Relaxed structures from a DFT study of these cases:
- tetrakis(dimethylamido)hafnium adsorbed on a full inhibitor layer of 1-hexyne (bound by BuCCH → C6H9* + ½ H2; 5.4 per nm²) on bare W(110)
- the reaction Hf(NMe2)4 → C8H23HfN4* + H* (by C-H scission; Hf(NMe2)4 = tetrakis(dimethylamido)hafnium) at a full inhibitor layer of 1-hexyne (bound by BuCCH → C6H9* + ½ H2; 5.4 per nm²) on bare W(110)
- the reaction Hf(NMe2)4 → Hf(NMe2)3* + NMe2* (Hf(NMe2)4 = tetrakis(dimethylamido)hafnium) at a full inhibitor layer of 1-hexyne (bound by BuCCH → C6H9* + ½ H2; 5.4 per nm²) on bare W(110)
- tetrakis(dimethylamido)hafnium adsorbed on a full inhibitor layer of 1-hexyne (bound by BuCCH → C6H9* + ½ H2; 5.4 per nm²), less one molecule per cell, on bare W(110)
- the reaction Hf(NMe2)4 → C8H23HfN4* + H* (by C-H scission; Hf(NMe2)4 = tetrakis(dimethylamido)hafnium) at a full inhibitor layer of 1-hexyne (bound by BuCCH → C6H9* + ½ H2; 5.4 per nm²), less one molecule per cell, on bare W(110)
- the reaction Hf(NMe2)4 → Hf(NMe2)3* + NMe2* (Hf(NMe2)4 = tetrakis(dimethylamido)hafnium) at a full inhibitor layer of 1-hexyne (bound by BuCCH → C6H9* + ½ H2; 5.4 per nm²), less one molecule per cell, on bare W(110)

They can include metastable forms and reference structures, such as a clean host or a free molecule. Learned potentials proposed many of the starting structures, and made any amorphous part.

A slab (C56H96HfN4W84), relaxed in r2SCAN+rVV10 with the first 42 atoms held:
241
Lattice="12.9382 0 0 -5.9863 11.47 0 0 0 32.5" pbc="T T F"
W 3.862 0.273 6
W 11.586 0.819 6
W 6.373 1.365 6
W 1.159 1.912 6
W 8.883 2.458 6
W 3.669 3.004 6
W -1.545 3.55 6
W 6.179 4.096 6
W 0.965 4.643 6
W 8.69 5.189 6
W 3.476 5.735 6
W -1.738 6.281 6
W 5.986 6.827 6
W 0.772 7.374 6
W 8.497 7.92 6
W 3.283 8.466 6
W -1.931 9.012 6
W 5.793 9.558 6
W 0.579 10.104 6
W -4.635 10.651 6
W 3.09 11.197 6
W 0 0 8.235
W 7.724 0.546 8.235
W 2.51 1.092 8.235
W 10.235 1.639 8.235
W 5.021 2.185 8.235
W -0.193 2.731 8.235
W 7.531 3.277 8.235
W 2.317 3.823 8.235
W 10.042 4.37 8.235
W 4.828 4.916 8.235
W -0.386 5.462 8.235
W 7.338 6.008 8.235
W 2.124 6.554 8.235
W -3.09 7.101 8.235
W 4.635 7.647 8.235
W -0.579 8.193 8.235
W 7.145 8.739 8.235
W 1.931 9.285 8.235
W -3.283 9.832 8.235
W 4.441 10.378 8.235
W -0.772 10.924 8.235
W 11.594 0.812 10.441
W 1.143 1.914 10.444
W -1.561 3.555 10.446
W 0.973 4.636 10.448
W 3.468 5.747 10.444
W 5.998 6.81 10.443
W 3.303 8.46 10.435
W 5.787 9.565 10.436
W 0.576 10.099 10.449
W 3.853 0.275 10.463
W 6.37 1.364 10.532
W 8.886 2.454 10.477
W 3.651 2.994 10.497
W 6.171 4.094 10.48
W -1.728 6.274 10.478
W 0.784 7.376 10.495
W 8.489 7.926 10.468
W -1.931 9.011 10.539
W -4.626 10.663 10.508
W 3.084 11.183 10.483
W 8.691 5.189 10.55
W 10.227 1.597 12.637
W -0.184 2.743 12.579
W 2.287 3.889 12.623
W 4.797 4.883 12.65
W 2.158 6.546 12.639
W 4.632 7.649 12.584
W 7.122 8.729 12.635
W 12.901 0.004 12.689
W 7.72 0.479 12.732
W 2.522 1.107 12.744
W 4.977 2.158 12.74
W 10.092 4.266 12.748
W -0.367 5.472 12.67
W 7.224 5.992 12.734
W -0.569 8.115 12.749
W 1.938 9.27 12.676
W 4.505 10.391 12.66
W 7.536 3.267 12.808
W -3.103 7.077 12.794
W -3.359 9.785 12.767
W -0.771 10.911 12.757
C 0.685 1.354 14.001
C 8.573 1.762 13.991
C 5.723 3.502 14.013
C -2.054 5.579 14
C 8.022 7.311 13.966
C 3.736 9.056 13.951
C 0.224 9.414 14.009
C -2.555 11.072 14.027
C 1.402 2.547 14.156
C 3.048 7.854 14.212
C 4.137 0.77 14.317
C 9.318 2.91 14.306
C 6.394 4.7 14.314
C -1.387 6.773 14.308
C -4.252 8.492 14.319
C 0.963 10.566 14.294
H 2.194 4.305 15.101
C 1.801 3.312 15.398
H -5.366 10.752 15.387
H 6.526 9.359 15.471
H 2.993 6.259 15.645
C 2.798 7.338 15.623
C 4.405 1.209 15.749
C 9.687 3.248 15.744
C 6.604 5.186 15.749
C -1.23 7.254 15.746
C 1.369 10.929 15.715
H 4.406 2.298 15.777
H 10.772 3.114 15.83
H 6.426 6.265 15.765
H 1.733 7.456 15.847
H -1.464 8.32 15.776
C -4.335 8.924 15.79
H 2.449 10.748 15.785
H 7.249 0.535 15.852
H 2.63 2.813 15.896
H -0.185 3.986 15.887
H 9.517 4.312 15.911
H 5.427 0.931 16.013
H 7.663 5.062 16.002
H -0.17 7.179 16.008
C 7.392 9.834 15.956
H -3.423 9.44 16.093
C 0.667 3.519 16.394
H 8.483 8.033 16.417
H 2.404 0.801 16.47
H -3.106 6.479 16.471
H 4.692 7.873 16.504
H 4.686 4.672 16.598
H 3.459 9.106 16.645
H -0.448 10.25 16.648
H 12.062 0.613 16.73
H 9.224 1.374 16.71
H 0.328 2.532 16.734
H 7.91 2.542 16.739
C 3.623 8.025 16.705
H 4.971 10.723 16.75
C 3.443 0.662 16.797
C 8.999 2.439 16.833
H 5.916 3.439 16.824
C 5.752 4.522 16.823
C -2.058 6.518 16.789
H 0.873 9.12 16.79
C 0.632 10.187 16.821
H -1.726 5.478 16.866
H -2.411 11.051 16.911
H 1.165 5.416 17.278
C 5.801 11.185 17.291
C 6.985 10.222 17.369
C 1.113 4.366 17.584
H 2.137 4.083 17.86
H -5.113 10.692 17.892
H 3.628 2.441 17.979
H -2.211 8.267 18.021
H 6.717 9.331 17.95
C 3.673 1.358 18.133
C -1.951 7.208 18.144
C 3.28 7.535 18.105
H 6.797 0.375 18.163
C 9.445 2.914 18.21
C 6.081 5.093 18.199
H 5.932 6.18 18.176
H 3.45 6.455 18.164
C 0.966 10.761 18.19
H 11.423 0.024 18.272
H 10.522 2.732 18.316
H 9.316 4 18.263
H 2.206 7.682 18.285
H 7.149 4.941 18.396
H 2.036 10.621 18.389
H 4.693 1.151 18.475
H -0.903 7.194 18.469
H -0.817 4.491 18.566
C 0.213 4.222 18.803
H 1.656 1.202 18.889
H 9.052 6.61 18.914
H 5.155 8.116 19.033
H -0.926 10.262 19.118
C 2.674 0.959 19.207
H 0.207 3.19 19.165
H 4.195 4.628 19.176
C -2.835 6.595 19.219
C 4.081 8.246 19.187
H 3.881 9.322 19.178
H 7.622 2.432 19.278
C 5.268 4.487 19.334
C 0.144 10.155 19.317
H 8.859 1.18 19.378
C 8.699 2.26 19.364
H 5.446 3.412 19.415
H -2.563 5.557 19.42
H 0.348 9.087 19.428
H -3.279 11.354 19.403
H 0.544 4.863 19.624
H 2.863 1.479 20.149
H -4.535 9.194 20.076
H -0.134 0.751 20.234
H -2.757 7.144 20.159
H 3.847 7.875 20.186
H 9.022 2.66 20.328
H 5.525 4.942 20.293
H 6.951 7.22 20.309
H 0.356 10.636 20.274
H 5.574 10.978 20.385
H 11.111 1.213 20.527
C 11.89 0.48 20.785
C -4.571 9.312 21.172
H 2.327 9.438 21.235
C 6.967 7.384 21.398
H -4.477 10.379 21.394
H -3.681 8.807 21.58
H 3.098 10.998 21.566
N 7.143 8.779 21.73
H 7.779 6.76 21.803
H 6.022 7.005 21.798
C 2.789 10.053 22.022
N 12.117 0.393 22.213
H 0.571 1.975 22.316
H 3.175 7.401 22.455
H -1.104 2.441 22.643
N 3.917 9.385 22.627
C -0.367 1.636 22.783
Hf 5.868 9.951 22.816
H 2.003 10.278 22.759
C 3.545 8.113 23.21
H 4.404 7.645 23.708
H -0.191 1.518 23.853
H 2.755 8.225 23.968
H -4.548 9.235 24.464
N 6.396 9.805 24.774
C 7.695 9.422 25.285
H 4.466 10.303 25.44
C 5.445 10.028 25.844
H 7.64 8.507 25.893
H -4.811 10.208 25.922
H 5.31 9.128 26.464
H 5.769 10.838 26.514

A slab (C56H96HfN4W84), relaxed in r2SCAN+rVV10 with the first 42 atoms held:
241
Lattice="12.9382 0 0 -5.9863 11.47 0 0 0 32.5" pbc="T T F"
W 3.862 0.273 6
W 11.586 0.819 6
W 6.373 1.365 6
W 1.159 1.912 6
W 8.883 2.458 6
W 3.669 3.004 6
W -1.545 3.55 6
W 6.179 4.096 6
W 0.965 4.643 6
W 8.69 5.189 6
W 3.476 5.735 6
W -1.738 6.281 6
W 5.986 6.827 6
W 0.772 7.374 6
W 8.497 7.92 6
W 3.283 8.466 6
W -1.931 9.012 6
W 5.793 9.558 6
W 0.579 10.104 6
W -4.635 10.651 6
W 3.09 11.197 6
W 0 0 8.235
W 7.724 0.546 8.235
W 2.51 1.092 8.235
W 10.235 1.639 8.235
W 5.021 2.185 8.235
W -0.193 2.731 8.235
W 7.531 3.277 8.235
W 2.317 3.823 8.235
W 10.042 4.37 8.235
W 4.828 4.916 8.235
W -0.386 5.462 8.235
W 7.338 6.008 8.235
W 2.124 6.554 8.235
W -3.09 7.101 8.235
W 4.635 7.647 8.235
W -0.579 8.193 8.235
W 7.145 8.739 8.235
W 1.931 9.285 8.235
W -3.283 9.832 8.235
W 4.441 10.378 8.235
W -0.772 10.924 8.235
W 11.592 0.815 10.444
W 1.141 1.913 10.447
W 0.973 4.635 10.449
W 3.466 5.745 10.442
W 5.998 6.811 10.439
W 3.303 8.459 10.435
W 5.787 9.568 10.437
W 0.577 10.097 10.45
W 3.854 0.274 10.465
W 6.367 1.362 10.53
W 8.887 2.455 10.478
W 3.65 2.992 10.495
W -1.561 3.555 10.453
W 6.168 4.093 10.472
W -1.727 6.274 10.479
W 0.785 7.375 10.498
W 8.49 7.928 10.464
W -1.929 9.01 10.539
W -4.627 10.665 10.508
W 3.085 11.182 10.481
W 8.693 5.188 10.55
W 10.228 1.597 12.647
W -0.182 2.744 12.588
W 2.285 3.881 12.62
W 4.787 4.88 12.644
W 2.161 6.537 12.644
W 4.634 7.648 12.577
W 7.123 8.738 12.638
W 12.901 0.003 12.692
W 7.717 0.474 12.719
W 4.973 2.156 12.743
W -0.365 5.475 12.675
W 7.219 5.994 12.715
W 1.939 9.265 12.681
W 4.506 10.392 12.663
W 2.518 1.113 12.752
W 7.528 3.266 12.794
W 10.093 4.261 12.77
W -3.094 7.072 12.786
W -0.565 8.121 12.757
W -3.357 9.793 12.755
W -0.769 10.91 12.76
C 8.02 7.304 13.943
C 3.74 9.052 13.949
C 0.684 1.351 13.999
C 8.554 1.762 13.965
C 5.717 3.502 14.014
C -2.057 5.59 14.007
C 0.231 9.422 14.025
C -2.556 11.072 14.026
C 1.4 2.546 14.191
C 3.066 7.843 14.209
C 4.135 0.769 14.325
C 9.268 2.923 14.314
C 6.395 4.701 14.291
C -1.379 6.778 14.316
C -4.224 8.472 14.284
C 0.976 10.572 14.303
H 2.648 3.842 15.374
C 1.78 3.178 15.519
H 0.409 4.819 15.511
H 3.075 6.222 15.61
C 2.864 7.299 15.617
H 6.669 9.471 15.591
C 6.598 5.238 15.709
H 6.237 6.271 15.717
H -5.13 10.787 15.7
H 2.536 10.8 15.703
C 1.448 10.943 15.706
C 4.414 1.193 15.763
H 4.243 2.266 15.849
C 9.427 3.222 15.797
C -1.189 7.244 15.757
H -1.452 8.302 15.817
C -4.209 8.843 15.76
H 7.3 0.547 15.861
H 9.948 4.168 15.931
H 7.674 5.31 15.902
H 1.804 7.391 15.882
H 5.482 1.068 15.955
H 11.105 1.895 16.045
H -0.118 7.204 15.978
H -3.259 9.299 16.035
C 7.59 9.791 16.1
H 2.11 2.388 16.197
H 8.423 3.334 16.218
C 0.67 3.99 16.179
H -0.231 3.374 16.277
H 8.61 7.925 16.348
H 9.575 1.192 16.52
H -2.995 6.345 16.534
H 4.776 7.84 16.459
H 2.543 0.542 16.643
C 10.16 2.117 16.557
H 3.548 9.07 16.624
H 4.839 4.424 16.654
C 3.712 7.988 16.682
C 3.619 0.452 16.833
C 5.922 4.469 16.833
C -1.941 6.452 16.815
H 1.076 9.107 16.778
H -0.259 10.232 16.817
H -2.155 10.849 16.783
H 6.269 3.428 16.856
H -1.538 5.435 16.863
C 0.833 10.17 16.862
H 2.104 4.967 17.438
H 5.432 10.863 17.417
C 1.106 4.529 17.542
C 7.339 9.852 17.595
H -0.158 0.469 17.718
H 0.45 5.355 17.838
H 6.952 8.882 17.927
C 10.427 2.513 18.008
H 11 3.447 18.016
C 6.372 10.961 17.97
H 5.853 6.184 18.118
C 3.39 7.499 18.087
H -4.648 9.992 18.122
H 7.076 0.316 18.241
C 3.956 0.978 18.224
H 3.797 2.062 18.246
C 6.194 5.145 18.173
H 3.601 6.427 18.164
C -1.837 7.111 18.186
H -2.383 8.063 18.168
H 2.415 10.648 18.243
C 1.32 10.715 18.199
H 7.277 5.199 18.332
H 2.311 7.602 18.258
H 5.027 0.837 18.406
H 1.724 2.616 18.371
H 8.518 3.467 18.445
H -0.789 7.371 18.384
H 11.065 1.757 18.475
C 1.122 3.482 18.65
H 8.596 1.763 18.894
C 9.17 2.691 18.85
H 0.115 3.122 18.867
H 6.136 10.952 19.038
H 9.542 5.92 19.114
H 5.23 8.058 19.104
H 4.019 9.33 19.063
H 2.085 0.489 19.216
H 4.449 4.398 19.226
C 4.156 8.252 19.165
C 3.158 0.315 19.338
C -2.364 6.226 19.308
H -0.386 10.018 19.338
H -2.673 10.702 19.343
C 5.535 4.447 19.353
H -1.765 5.316 19.399
C 0.705 10.015 19.403
H 5.902 3.422 19.458
H 1.028 8.973 19.464
H 1.54 3.886 19.575
H 9.419 2.976 19.875
H 7.739 7.618 19.882
H 10.195 0.177 20.21
H 3.828 7.969 20.168
H 3.447 0.698 20.319
H 5.737 4.975 20.288
H -2.345 6.738 20.272
H 7.333 9.293 20.29
H 0.984 10.505 20.338
C 7.739 8.364 20.693
H 12.515 0.676 21.002
H -4.144 8.54 20.962
H 3.245 10.475 21.117
C 4.009 11.25 21.217
H 2.587 6.498 21.557
H 7.507 5.883 21.701
H 9.567 0.607 21.806
N 6.961 7.926 21.827
N 5.204 10.713 21.827
C 12.217 0.255 21.975
H 4.224 5.971 21.979
C 3.347 6.501 22.356
C 7.498 6.718 22.419
H -5.806 11.305 22.434
H 1.78 8.71 22.496
H 11.885 1.095 22.605
Hf 5.43 8.9 22.743
H 8.534 6.858 22.766
N 3.701 7.842 22.752
H 2.934 5.924 23.196
H 6.901 6.407 23.283
C 2.568 8.592 23.256
H 2.873 9.603 23.562
H 2.113 8.113 24.136
H -4.948 9.65 24.069
N 6.044 9.139 24.678
C 7.392 9.569 24.983
H 7.414 10.548 25.486
H 4.257 8.603 25.64
H 7.905 8.852 25.643
C 5.265 8.946 25.881
H 5.722 8.193 26.542
H 5.174 9.874 26.467

A slab (C48H72W84), relaxed in r2SCAN+rVV10 with the first 42 atoms held:
204
Lattice="12.9382 0 0 -5.9863 11.47 0 0 0 27.5" pbc="T T F"
W 3.862 0.273 6
W 11.586 0.819 6
W 6.373 1.365 6
W 1.159 1.912 6
W 8.883 2.458 6
W 3.669 3.004 6
W -1.545 3.55 6
W 6.179 4.096 6
W 0.965 4.643 6
W 8.69 5.189 6
W 3.476 5.735 6
W -1.738 6.281 6
W 5.986 6.827 6
W 0.772 7.374 6
W 8.497 7.92 6
W 3.283 8.466 6
W -1.931 9.012 6
W 5.793 9.558 6
W 0.579 10.104 6
W -4.635 10.651 6
W 3.09 11.197 6
W 0 0 8.235
W 7.724 0.546 8.235
W 2.51 1.092 8.235
W 10.235 1.639 8.235
W 5.021 2.185 8.235
W -0.193 2.731 8.235
W 7.531 3.277 8.235
W 2.317 3.823 8.235
W 10.042 4.37 8.235
W 4.828 4.916 8.235
W -0.386 5.462 8.235
W 7.338 6.008 8.235
W 2.124 6.554 8.235
W -3.09 7.101 8.235
W 4.635 7.647 8.235
W -0.579 8.193 8.235
W 7.145 8.739 8.235
W 1.931 9.285 8.235
W -3.283 9.832 8.235
W 4.441 10.378 8.235
W -0.772 10.924 8.235
W 11.592 0.815 10.443
W 1.141 1.912 10.446
W 0.973 4.635 10.449
W 3.467 5.747 10.442
W 5.998 6.812 10.439
W 3.303 8.46 10.435
W 5.788 9.568 10.438
W 0.577 10.096 10.45
W 3.853 0.273 10.464
W 6.368 1.363 10.528
W 8.887 2.455 10.477
W 3.65 2.992 10.494
W -1.56 3.556 10.453
W 6.168 4.095 10.472
W -1.728 6.274 10.48
W 0.785 7.375 10.498
W 8.49 7.927 10.466
W -1.929 9.01 10.539
W -4.628 10.664 10.508
W 3.085 11.183 10.481
W 8.693 5.188 10.55
W 10.228 1.598 12.646
W -0.183 2.743 12.587
W 2.285 3.881 12.618
W 4.787 4.881 12.643
W 2.162 6.539 12.645
W 4.633 7.649 12.579
W 7.122 8.738 12.641
W 12.9 0.003 12.693
W 7.717 0.475 12.717
W 2.516 1.113 12.748
W 4.973 2.157 12.738
W -0.364 5.475 12.673
W 7.221 5.995 12.718
W 1.94 9.265 12.682
W 4.506 10.392 12.664
W 7.529 3.266 12.791
W 10.093 4.261 12.769
W -3.095 7.073 12.788
W -0.564 8.121 12.756
W -3.357 9.793 12.758
W -0.77 10.91 12.758
C 8.019 7.306 13.948
C 0.684 1.349 13.999
C 8.555 1.763 13.963
C 5.718 3.502 14.008
C -2.055 5.589 14.006
C 3.742 9.054 13.954
C 0.231 9.423 14.023
C -2.555 11.073 14.025
C 1.4 2.544 14.188
C 3.068 7.845 14.217
C 4.135 0.771 14.319
C 9.27 2.923 14.312
C 6.395 4.7 14.289
C -1.374 6.776 14.313
C -4.229 8.475 14.291
C 0.974 10.575 14.3
H 2.645 3.847 15.367
C 1.78 3.179 15.514
H 0.404 4.817 15.504
H 3.092 6.223 15.613
C 2.869 7.297 15.625
C 6.593 5.23 15.71
H 6.221 6.259 15.725
H 6.662 9.412 15.697
H -5.165 10.757 15.715
H 2.536 10.801 15.696
C 1.449 10.946 15.702
C 4.42 1.203 15.752
H 4.242 2.275 15.833
C 9.432 3.221 15.795
C -1.175 7.239 15.753
H -1.42 8.302 15.812
C -4.194 8.839 15.77
H 7.302 0.55 15.858
H 5.49 1.087 15.937
H 9.951 4.169 15.929
H 7.667 5.31 15.906
H 1.807 7.375 15.885
H 11.113 1.896 16.036
H -0.104 7.182 15.973
H -3.246 9.31 16.027
C 7.599 9.767 16.15
H 2.114 2.392 16.192
H 8.428 3.331 16.218
C 0.667 3.988 16.172
H -0.233 3.37 16.269
H 8.654 7.916 16.354
H 9.585 1.191 16.514
H -2.992 6.361 16.522
H 4.769 7.865 16.479
C 10.169 2.117 16.551
H 4.839 4.389 16.64
H 2.56 0.557 16.663
C 3.702 7.986 16.705
H 3.514 9.064 16.672
C 3.64 0.466 16.835
H 6.276 3.402 16.831
C 5.921 4.441 16.823
C -1.941 6.465 16.814
H 1.064 9.107 16.763
H -0.253 10.252 16.834
H -2.136 10.862 16.787
H -1.548 5.446 16.882
C 0.838 10.173 16.859
H 2.094 4.977 17.427
C 1.101 4.528 17.535
H 5.479 10.805 17.571
H -0.132 0.47 17.693
C 7.432 9.87 17.658
H 0.437 5.345 17.836
C 10.438 2.511 18.002
H 11.018 3.441 18.01
C 6.453 10.969 18.041
H 5.828 6.13 18.138
H 3.64 6.378 18.131
C 3.39 7.444 18.094
H -2.307 8.144 18.101
H 7.097 8.903 18.051
H -4.532 10.064 18.119
C 4.007 1.004 18.213
H 3.841 2.088 18.227
C 6.183 5.095 18.174
C -1.846 7.15 18.171
H 2.455 10.623 18.201
C 1.361 10.698 18.19
H 7.127 0.3 18.252
H 7.265 5.16 18.335
H 2.308 7.5 18.263
H 5.083 0.873 18.367
H 1.746 2.619 18.355
H 8.538 3.481 18.436
H -0.791 7.328 18.413
H 11.069 1.751 18.469
C 1.134 3.477 18.638
C 9.181 2.699 18.842
H 8.598 1.776 18.879
H 0.132 3.104 18.856
H 9.383 6.155 19.058
H 5.206 8.104 19.086
H 6.304 11.029 19.122
H 4.448 4.3 19.205
C 4.123 8.175 19.21
H 3.868 9.238 19.22
H 2.168 0.517 19.26
C 5.532 4.364 19.339
C -2.504 6.351 19.286
C 3.244 0.351 19.355
H 5.913 3.343 19.421
H -2.012 5.383 19.416
H 1.029 8.924 19.395
C 0.775 9.986 19.4
H -0.315 10.063 19.406
H -2.578 10.74 19.37
H 1.549 3.883 19.563
H 9.428 2.979 19.868
H -2.462 6.879 20.241
H 3.871 7.763 20.19
H 3.559 0.748 20.322
H 5.722 4.871 20.287
H 1.146 10.411 20.335

A slab (C50H87HfN4W84), relaxed in r2SCAN+rVV10 with the first 42 atoms held:
226
Lattice="12.9382 0 0 -5.9863 11.47 0 0 0 32.5" pbc="T T F"
W 3.862 0.273 6
W 11.586 0.819 6
W 6.373 1.365 6
W 1.159 1.912 6
W 8.883 2.458 6
W 3.669 3.004 6
W -1.545 3.55 6
W 6.179 4.096 6
W 0.965 4.643 6
W 8.69 5.189 6
W 3.476 5.735 6
W -1.738 6.281 6
W 5.986 6.827 6
W 0.772 7.374 6
W 8.497 7.92 6
W 3.283 8.466 6
W -1.931 9.012 6
W 5.793 9.558 6
W 0.579 10.104 6
W -4.635 10.651 6
W 3.09 11.197 6
W 0 0 8.235
W 7.724 0.546 8.235
W 2.51 1.092 8.235
W 10.235 1.639 8.235
W 5.021 2.185 8.235
W -0.193 2.731 8.235
W 7.531 3.277 8.235
W 2.317 3.823 8.235
W 10.042 4.37 8.235
W 4.828 4.916 8.235
W -0.386 5.462 8.235
W 7.338 6.008 8.235
W 2.124 6.554 8.235
W -3.09 7.101 8.235
W 4.635 7.647 8.235
W -0.579 8.193 8.235
W 7.145 8.739 8.235
W 1.931 9.285 8.235
W -3.283 9.832 8.235
W 4.441 10.378 8.235
W -0.772 10.924 8.235
W 3.86 0.282 10.422
W 11.6 0.811 10.447
W 5.78 9.567 10.441
W 6.379 1.376 10.515
W 1.16 1.907 10.469
W 8.889 2.458 10.48
W 3.663 3.002 10.481
W -1.546 3.547 10.466
W 6.175 4.102 10.484
W 0.979 4.633 10.454
W 3.466 5.752 10.452
W -1.729 6.272 10.478
W 5.997 6.814 10.459
W 0.781 7.38 10.507
W 8.484 7.92 10.462
W 3.293 8.468 10.451
W -1.944 8.998 10.496
W 0.562 10.111 10.465
W -4.631 10.651 10.479
W 3.079 11.188 10.498
W 8.691 5.19 10.56
W 10.227 1.602 12.646
W -0.166 2.736 12.63
W 2.304 3.862 12.639
W 4.801 4.884 12.647
W 4.621 7.655 12.611
W 7.132 8.755 12.621
W -3.291 9.865 12.621
W 12.923 0.002 12.691
W 2.528 1.088 12.655
W 4.993 2.137 12.694
W -0.362 5.476 12.676
W 2.153 6.538 12.661
W 1.927 9.275 12.707
W 4.51 10.395 12.678
W -0.802 10.894 12.657
W 7.677 0.494 12.772
W 7.548 3.279 12.82
W 10.089 4.277 12.755
W 7.231 6.023 12.767
W -3.086 7.086 12.781
W -0.61 8.139 12.757
C 0.808 1.327 13.972
C 8.568 1.775 14.004
C 5.687 3.456 14.01
C -2.058 5.606 13.995
C 8.044 7.379 14.007
C 3.719 9.071 13.96
C 0.157 9.491 13.967
C 1.539 2.513 14.189
C 3.015 7.876 14.228
C -4.165 8.565 14.16
C 9.321 2.92 14.32
C 6.387 4.647 14.3
C -1.356 6.776 14.331
C 0.884 10.641 14.311
H -3.318 10.292 15.127
H 2.543 3.962 15.426
C -3.853 9.362 15.41
H 7.089 10.136 15.423
C 1.887 3.085 15.549
H 0.013 4.1 15.648
C 6.57 5.132 15.736
H 2.755 6.316 15.687
C 2.752 7.413 15.654
C 9.683 3.257 15.765
H 10.728 3.574 15.779
C -1.109 7.132 15.796
C 1.071 10.91 15.796
H 7.6 5.476 15.868
H 5.953 6.03 15.854
H 1.739 7.723 15.935
H -1.007 8.216 15.885
H 7.861 0.156 15.951
H 5.464 0.878 15.981
H 2.48 2.341 16.096
H 9.104 4.131 16.082
H -0.131 6.716 16.067
H -3.161 8.814 16.052
C 7.813 9.747 16.154
H -1.023 10.685 16.244
C 0.635 3.49 16.319
H 4.772 7.764 16.322
H 1.374 9.968 16.273
H 9.985 1.215 16.376
H -3.166 6.774 16.36
C -0.216 11.402 16.448
H 0.052 2.587 16.542
H 6.756 3.185 16.647
H 7.357 8.84 16.575
C 3.75 7.971 16.664
H 3.664 9.065 16.679
H 1.619 0.176 16.794
H 8.42 1.87 16.818
C 9.484 2.117 16.752
H 5.15 3.875 16.77
C 6.218 4.124 16.822
C -2.161 6.62 16.777
H -2.06 5.538 16.906
H 12.059 0.208 17.023
C -4.907 10.797 17.232
H 1.432 5.203 17.346
C 0.918 4.268 17.598
C 6.71 11.275 17.815
C 5.925 0.115 17.951
H -0.037 4.557 18.048
H -2.014 8.399 17.982
H -4.263 10.395 18.024
H 6.7 0.866 18.136
C 10.007 2.454 18.143
H 11.084 2.652 18.083
H 3.718 6.326 18.052
C -2.056 7.312 18.132
C 3.55 7.411 18.065
H 4.224 1.439 18.176
C 6.569 4.684 18.195
H 7.633 4.948 18.204
H 2.761 3.313 18.254
H 6.027 5.626 18.347
H 6.17 10.451 18.289
H 2.504 7.549 18.37
H 0.308 10.652 18.394
H 9.545 3.387 18.49
H -2.115 11.221 18.539
C 4.631 0.531 18.631
H -0.103 0.588 18.564
C 1.745 3.492 18.615
H -1.103 7.041 18.605
H 8.773 7.304 18.617
H 10.183 0.401 18.815
H 1.296 2.517 18.827
H 5.518 7.967 18.787
C 9.737 1.342 19.148
C -3.218 6.976 19.056
C 4.47 8.07 19.084
H 6.851 2.81 19.245
H 9.648 5.898 19.224
H 4.255 9.139 19.162
H 8.664 1.171 19.265
C 6.272 3.732 19.342
H 5.215 3.455 19.363
H 1.827 4.032 19.56
H 4.781 0.73 19.694
H -1.21 4.928 19.905
H -3.114 7.457 20.031
H 10.145 1.578 20.133
H 4.361 7.633 20.077
H 1.661 0.359 20.164
H -0.879 3.221 20.234
H 6.52 4.18 20.307
H 3.903 5.232 20.572
C -1.222 4.155 20.687
H 12.26 0.454 21.026
H 2.912 1.26 21.027
H 10.663 4.02 20.987
H 2.366 5.96 21.068
C 1.995 0.683 21.161
C 3.254 5.44 21.436
H -0.76 6.595 21.705
H -3.744 11.244 21.73
N 0.993 1.482 21.827
N -0.382 4.517 21.806
H 4.709 3.181 21.891
C -0.263 0.778 21.992
N 2.879 4.234 22.131
H 3.806 6.132 22.093
C -0.808 5.757 22.418
H 11.924 1.426 22.463
Hf 1.104 3.363 22.583
H 6.793 11.353 22.624
C 4.022 3.526 22.677
H -1.845 5.701 22.784
H 3.697 2.639 23.238
H -0.171 6.011 23.27
H 4.599 4.152 23.374
N 0.97 3.345 24.624
H 0.062 1.46 24.817
H 1.918 5.211 24.81
C 0.405 2.292 25.438
C 1.45 4.444 25.434
H -0.454 2.645 26.029
H 0.637 4.924 26.001
H 1.142 1.888 26.149
H 2.202 4.111 26.166
